Relaxed crystal structures

C4H8S2 (P-1), relaxed in r2SCAN+rVV10:
{"group": "P-1", "cell": {"a": 4.363, "b": 6.175, "c": 6.169, "alpha": 73.97, "beta": 71.96, "gamma": 107.61}, "sites": [["S", "2i", 0.3163, 0.3093, 0.828], ["C", "2i", 0.9522, 0.1775, 0.1359], ["C", "2i", 0.1338, 0.0892, 0.7084], ["H", "2i", 0.0377, 0.2999, 0.2249], ["H", "2i", 0.3401, 0.1549, 0.5201], ["H", "2i", 0.7195, 0.192, 0.1129], ["H", "2i", 0.8982, 0.1061, 0.693]]}

C8N4S2 (Imm2), relaxed in r2SCAN+rVV10:
{"group": "Imm2", "cell": {"a": 10.5, "b": 12.176, "c": 3.839}, "sites": [["C", "8e", 0.1278, 0.0558, 0], ["C", "8e", 0.232, 0.1143, 0.1423], ["N", "8e", 0.1832, 0.3376, 0.7591], ["S", "4d", 0, 0.1382, 0.856]]}

C2SCl4 (C2), relaxed in r2SCAN+rVV10:
{"group": "C2", "cell": {"a": 10.567, "b": 5.36, "c": 7.272, "beta": 132.86}, "sites": [["C", "4c", 0.0848, 0, 0.1343], ["S", "2a", 0, 0.3047, 0], ["Cl", "4c", 0.0869, 0.8963, 0.3656], ["Cl", "4c", 0.2293, 0.4021, 0.7984]]}

SBr4Cl2 (P1), relaxed in r2SCAN+rVV10:
{"group": "P1", "cell": {"a": 9.234, "b": 8.121, "c": 4.002, "alpha": 59.47, "beta": 63.73, "gamma": 56.64}, "sites": [["S", "1a", 0, 0, 0], ["Cl", "1a", 0.2437, 0.8487, -0.2961], ["Cl", "1a", 0.8581, 0.8539, 1.0946], ["Br", "1a", 0.1635, 0.3297, 0.8475], ["Br", "1a", 0.8159, 0.3544, 0.5153], ["Br", "1a", 0.6089, 0.6899, 0.1297], ["Br", "1a", 0.4426, 0.2536, 0.4161]]}

(Se8)(SCl2)2 (P1), relaxed in r2SCAN+rVV10:
{"group": "P1", "cell": {"a": 7.919, "b": 11.837, "c": 4.312, "alpha": 81.03, "beta": 92.93, "gamma": 83.7}, "sites": [["Se", "1a", 0.1778, 0.1518, 0.0643], ["Se", "1a", 0.7108, 0.1227, 0.1503], ["Se", "1a", 0.318, 0.8372, 0.1984], ["Se", "1a", 0.864, 0.8074, 0.3675], ["Se", "1a", 0.2499, -0.004, 0.791], ["Se", "1a", 0.6905, -0.0561, 0.9909], ["Se", "1a", 0.9028, 0.222, 0.8487], ["Se", "1a", 0.094, 0.7264, 1.1291], ["S", "1a", 0.3972, 0.2986, 0.6363], ["S", "1a", 0.6118, 0.6624, -0.0024], ["Cl", "1a", 0.1825, 0.3999, 0.4238], ["Cl", "1a", 0.5842, 0.3744, 0.395], ["Cl", "1a", 0.417, 0.6005, 0.769], ["Cl", "1a", 0.8154, 0.5466, 0.9297]]}

(Se8)(SI2)2 (P1), relaxed in r2SCAN+rVV10:
{"group": "P1", "cell": {"a": 8.175, "b": 12.761, "c": 4.429, "alpha": 81.18, "beta": 90.6, "gamma": 84.62}, "sites": [["Se", "1a", 0.17, 0.14, 0.064], ["Se", "1a", 0.7128, 0.1025, 0.1486], ["Se", "1a", 0.3148, 0.8496, 0.1828], ["Se", "1a", 0.8642, 0.813, 0.3487], ["Se", "1a", 0.2708, 0.9999, 0.8038], ["Se", "1a", 0.6953, 0.9356, 1], ["Se", "1a", 0.9068, 0.1906, 0.8441], ["Se", "1a", 0.0939, 0.7504, 0.0957], ["S", "1a", 0.3887, 0.2833, 0.6321], ["S", "1a", 0.6274, 0.6666, 0.9733], ["I", "1a", 0.1477, 0.3954, 0.4019], ["I", "1a", 0.6134, 0.3601, 0.3504], ["I", "1a", 0.3977, 0.6052, 0.7254], ["I", "1a", 0.8616, 0.5476, 0.8581]]}

(Se8)(SCl2)2 (C2), relaxed in r2SCAN+rVV10:
{"group": "C2", "cell": {"a": 6.556, "b": 5.038, "c": 12.355, "beta": 111.91}, "sites": [["S", "2a", 0, 0.2, 0], ["Se", "4c", 0.1889, 0.9145, 0.1422], ["Se", "4c", 1.0162, 0.8964, 0.2752], ["Cl", "4c", 0.1689, 0.2186, 0.403]]}

(Se8)(SCl2)2 (P1), relaxed in r2SCAN+rVV10:
{"group": "P1", "cell": {"a": 7.736, "b": 11.758, "c": 4.342, "alpha": 80.41, "beta": 91.92, "gamma": 83.02}, "sites": [["Se", "1a", 0.175, 0.1518, 0.0643], ["Se", "1a", 0.7228, 0.1319, 0.1335], ["Se", "1a", 0.3065, 0.8302, 0.2089], ["Se", "1a", 0.8627, 0.8018, 0.3326], ["Se", "1a", 0.249, 0.9924, 0.8013], ["Se", "1a", 0.7009, 0.9526, 0.9666], ["S", "1a", 0.9136, 0.2214, 0.8489], ["S", "1a", 0.0934, 0.7296, 0.1122], ["Se", "1a", 0.4089, 0.2893, 0.6521], ["Se", "1a", 0.6113, 0.6738, -0.0096], ["Cl", "1a", 0.1747, 0.3943, 0.3997], ["Cl", "1a", 0.6094, 0.3765, 0.3854], ["Cl", "1a", 0.4035, 0.5982, 0.7582], ["Cl", "1a", 0.8365, 0.5547, 0.8779]]}

(Se8)(SCl2)2 (P1), relaxed in r2SCAN+rVV10:
{"group": "P1", "cell": {"a": 4.146, "b": 4.167, "c": 12.336, "alpha": 71.93, "beta": 107.03, "gamma": 105.14}, "sites": [["Se", "1a", 0.215, 0.215, 0], ["S", "1a", 0.1092, 0.746, 0.1454], ["Se", "1a", 0.9199, 0.8732, 0.2695], ["Cl", "1a", 0.387, 0.0547, 0.395], ["Se", "1a", 0.7157, 0.0882, 0.8514], ["Se", "1a", 0.8772, 0.9054, 0.7187], ["Cl", "1a", 0.0439, 0.3833, 0.5897]]}
